Relaxed surfaces of TiCuGe (Pnma)

Miller indices refer to the conventional cell with roughly a = 6.2 Å, b = 3.8 Å, c = 7.2 Å. A slab's termination, or an adsorbate's site, needn't be the most stable one. Unless it was free, the lattice is the bulk crystal's, which may come from another functional.

A (210) slab (20 Cu, 20 Ge and 20 Ti atoms), relaxed in r2SCAN+rVV10:
60
Lattice="7.2223 0 0 0 9.8196 0 0 0 25.6668" pbc="T T F"
Ge 4.495 0.283 7.298
Ge 6.338 5.193 7.298
Ti 5.783 2.632 7.681
Ti 5.05 7.542 7.681
Cu 4.018 4.691 7.927
Cu 6.815 9.601 7.927
Cu 3.198 2.2 8.091
Cu 0.413 7.11 8.091
Ge 0.894 1.716 8.415
Ge 2.717 6.626 8.415
Ti 1.29 4.33 8.526
Ti 2.322 9.24 8.526
Ge 4.466 3.235 9.834
Ge 6.367 8.145 9.834
Ti 4.956 0.649 9.955
Ti 5.877 5.559 9.955
Cu 6.808 2.733 10.268
Cu 4.026 7.643 10.268
Cu 0.474 0.208 10.493
Cu 3.138 5.118 10.493
Ti 2.27 2.273 10.9
Ti 1.341 7.183 10.9
Ge 0.855 4.594 11.073
Ge 2.756 9.504 11.073
Ge 6.379 1.262 12.183
Ge 4.455 6.172 12.183
Ti 4.953 3.585 12.373
Ti 5.88 8.494 12.373
Cu 4.092 0.805 12.703
Cu 6.741 5.714 12.703
Cu 0.481 3.07 12.964
Cu 3.13 7.98 12.964
Ti 1.342 0.29 13.293
Ti 2.269 5.2 13.293
Ge 2.768 2.612 13.484
Ge 0.844 7.522 13.484
Ge 6.367 4.191 14.593
Ge 4.466 9.1 14.593
Ti 5.881 1.601 14.767
Ti 4.953 6.511 14.767
Cu 4.085 3.666 15.174
Cu 6.749 8.576 15.174
Cu 3.197 1.141 15.399
Cu 0.414 6.051 15.399
Ti 1.345 3.225 15.712
Ti 2.266 8.135 15.712
Ge 0.855 0.639 15.833
Ge 2.756 5.549 15.833
Ti 5.933 4.454 17.141
Ti 4.901 9.364 17.141
Ge 4.506 2.158 17.252
Ge 6.328 7.068 17.252
Cu 6.809 1.674 17.576
Cu 4.024 6.584 17.576
Cu 3.204 4.093 17.74
Cu 0.407 9.003 17.74
Ti 2.172 1.243 17.986
Ti 1.439 6.153 17.986
Ge 0.884 3.592 18.368
Ge 2.727 8.502 18.368

A (112) slab (20 Cu, 20 Ge and 20 Ti atoms), relaxed in r2SCAN+rVV10:
60
Lattice="7.3003 0 0 -3.3617 9.7034 0 0 0 25.6419" pbc="T T F"
Ge -0.748 7.259 7.285
Ge 2.187 4.796 7.371
Cu 0.765 9.07 7.544
Cu 1.382 2.551 7.843
Ti 4.182 6.453 7.846
Ti 6.078 1.627 7.987
Cu 4.383 3.768 8.025
Ge 3.523 1.567 8.349
Ti -0.35 4.703 8.253
Ge 3.024 8.745 8.332
Ti -1.8 9.473 8.395
Cu 1.452 6.827 8.545
Cu -1.002 7.098 9.716
Ge 0.208 2.741 9.883
Ge 4.83 5.195 9.936
Ti 2.305 4.451 10.059
Ti 0.888 9.224 10.139
Cu 6.934 0.433 10.299
Cu 2.318 1.615 10.46
Ti 4.952 2.563 10.549
Ti 3.546 7.399 10.708
Ge 1.055 6.613 10.934
Ge -1.611 9.061 11.003
Cu -0.394 4.717 11.094
Ge 5.542 0.599 12.223
Ge 2.858 3.102 12.245
Cu 4.328 4.965 12.226
Ti 0.365 2.269 12.504
Ti -1.071 7.043 12.6
Cu 1.649 8.056 12.747
Cu -3.041 9.187 12.895
Ti 3.04 0.496 13.042
Ti 1.604 5.27 13.138
Cu 4.942 2.574 13.416
Ge -0.889 4.437 13.397
Ge 3.728 6.94 13.418
Cu 2.363 2.822 14.548
Ge 0.219 8.182 14.639
Ge 0.914 0.926 14.708
Ti 5.724 0.141 14.934
Ti 4.318 4.976 15.093
Cu -0.349 5.924 15.182
Cu 2.335 7.107 15.343
Ti -2.281 8.019 15.503
Ti -0.335 3.089 15.583
Ge 4.44 2.345 15.706
Ge 1.761 4.798 15.759
Cu 2.971 0.441 15.926
Cu 0.518 0.713 17.097
Ti 0.408 7.77 17.247
Ge -1.554 5.973 17.293
Ge 2.884 8.497 17.31
Ti 2.319 2.836 17.389
Cu 4.887 3.772 17.617
Ti 3.192 5.912 17.655
Ti 5.088 1.087 17.796
Cu 0.587 4.988 17.799
Cu -2.157 8.173 18.098
Ge -0.218 2.743 18.271
Ge 2.717 0.28 18.357

A (013) slab (24 Cu, 24 Ge and 24 Ti atoms), relaxed in r2SCAN+rVV10:
72
Lattice="6.2384 0 0 0 13.4741 0 0 0 25.6511" pbc="T T F"
Ge 1.56 6.614 7.35
Ge 1.559 13.351 7.35
Cu 2.203 2.146 7.729
Ge 4.593 2.574 7.746
Ti 0.033 4.487 7.657
Cu 0.916 8.883 7.729
Ge 4.765 9.311 7.746
Ti 3.086 11.224 7.657
Cu 3.97 0.229 7.828
Cu 5.387 6.966 7.828
Ti 3.241 4.801 8.238
Ti 6.116 11.538 8.238
Ti 0.094 1.136 9.201
Ti 3.025 7.873 9.201
Ge 1.439 3.511 9.583
Ge 1.68 10.248 9.583
Cu 1.02 5.903 9.665
Cu 2.1 12.64 9.665
Cu 5.203 3.642 9.901
Ge 4.803 6.027 9.933
Cu 4.155 10.379 9.901
Ge 4.555 12.764 9.933
Ti 3.243 1.671 10.187
Ti 6.114 8.408 10.187
Ti 2.989 4.712 11.397
Ti 0.131 11.449 11.397
Ge 1.454 0.343 11.605
Ge 1.665 7.08 11.605
Cu 0.909 2.629 11.697
Cu 2.21 9.366 11.697
Cu 5.274 0.532 11.878
Cu 4.084 7.269 11.878
Ge 4.732 2.845 12.062
Ge 4.625 9.582 12.062
Ti 6.093 5.227 12.18
Ti 3.264 11.964 12.18
Ti 2.974 1.51 13.471
Ti 0.145 8.247 13.471
Ge 1.613 3.892 13.589
Ge 1.506 10.629 13.589
Cu 2.155 6.205 13.773
Cu 0.964 12.942 13.773
Cu 4.028 4.108 13.954
Ge 4.573 6.395 14.046
Cu 5.329 10.846 13.954
Ge 4.784 13.132 14.046
Ti 6.108 2.025 14.254
Ti 3.25 8.763 14.254
Ti 0.124 5.066 15.464
Ti 2.995 11.804 15.464
Ge 1.684 0.71 15.718
Ge 1.436 7.447 15.718
Cu 2.084 3.095 15.75
Cu 1.035 9.832 15.75
Cu 4.139 0.834 15.986
Cu 5.219 7.571 15.986
Ge 4.558 3.226 16.068
Ge 4.8 9.963 16.068
Ti 3.213 5.601 16.45
Ti 6.144 12.338 16.45
Ti 0.122 1.936 17.413
Ti 2.997 8.673 17.413
Cu 0.851 6.508 17.823
Cu 2.268 13.245 17.823
Ge 1.474 4.163 17.905
Cu 5.323 4.591 17.922
Ge 1.646 10.9 17.905
Cu 4.035 11.329 17.922
Ti 3.152 2.251 17.994
Ti 6.205 8.988 17.994
Ge 4.679 0.123 18.302
Ge 4.678 6.86 18.302

A (001) slab (8 Cu, 8 Ge and 8 Ti atoms), relaxed in r2SCAN+rVV10 with the first 9 atoms held:
24
Lattice="3.7917 0 0 0 6.2384 0 0 0 28.7889" pbc="T T F"
Cu 0.948 0.955 11.933
Ge 0.948 4.761 12.289
Ti 2.844 2.988 12.785
Ti 2.844 6.107 13.72
Ge 0.948 1.642 14.217
Cu 0.948 4.074 14.572
Cu 2.844 2.164 15.544
Ge 2.844 4.597 15.9
Ti 0.948 0.131 16.396
Cu 0.948 3.483 7.671
Cu 2.844 2.153 8.364
Ge 2.844 4.731 8.516
Ti 0.948 0.161 9.211
Ti 0.948 3.223 10.121
Ge 2.844 1.449 10.633
Cu 2.844 5.215 10.895
Ti 0.948 3.299 17.368
Ge 2.844 1.483 17.804
Cu 2.844 5.262 18.223
Cu 0.948 0.885 19.047
Ge 0.948 4.71 19.73
Ti 2.844 2.91 20.021
Ti 2.844 0.02 20.763
Ge 0.948 1.655 21.356
